Relaxed surfaces of Zr2Be2C3 (R-3m)

Miller indices refer to the conventional cell with roughly a = 3.2 Å, c = 23.9 Å. A slab's termination, or an adsorbate's site, needn't be the most stable one. Unless it was free, the lattice is the bulk crystal's, which may come from another functional.

A (0001) slab (4 Be, 6 C and 4 Zr atoms), relaxed in r2SCAN:
14
Lattice="3.2551 0 0 -1.6276 2.819 0 0 0 29.7338" pbc="T T F"
Be 0 0 7.629
C 1.628 0.94 8.062
Zr 0 1.879 9.48
C 0 0 10.866
Zr 1.628 0.94 12.239
C 0 1.879 13.651
Be 0 0 14.231
Be 0 1.879 15.503
C 0 0 16.082
Zr 1.628 0.94 17.494
C 0 1.879 18.868
Zr 0 0 20.254
C 1.628 0.94 21.671
Be 0 1.879 22.105

A (0001) slab with Be6CZr2 beyond the crystal's formula (12 Be, 10 C and 8 Zr atoms), relaxed in r2SCAN:
30
Lattice="3.2551 0 0 0 5.6381 0 0 0 32.2783" pbc="T T F"
Be 0 4.036 8.109
Be 0 1.536 8.631
Be 1.628 2.91 8.732
Be 1.628 5.078 8.74
C 0 5.554 9.25
Zr 1.628 0.932 10.817
Zr 0 3.782 10.836
C 0 1.884 12.114
C 1.628 4.703 12.107
Zr 0 0.005 13.532
Zr 1.628 2.812 13.508
C 1.628 0.941 14.92
C 0 3.762 14.929
Be 0 1.887 15.495
Be 1.628 4.693 15.496
Be 1.628 0.945 16.782
Be 0 3.751 16.783
C 0 1.876 17.349
C 1.628 4.697 17.359
Zr 0 5.633 18.747
Zr 1.628 2.826 18.77
C 1.628 0.935 20.172
C 0 3.754 20.165
Zr 0 1.856 21.442
Zr 1.628 4.706 21.461
C 0 0.084 23.028
Be 1.628 0.56 23.538
Be 1.628 2.728 23.546
Be 0 4.102 23.647
Be 0 1.602 24.169
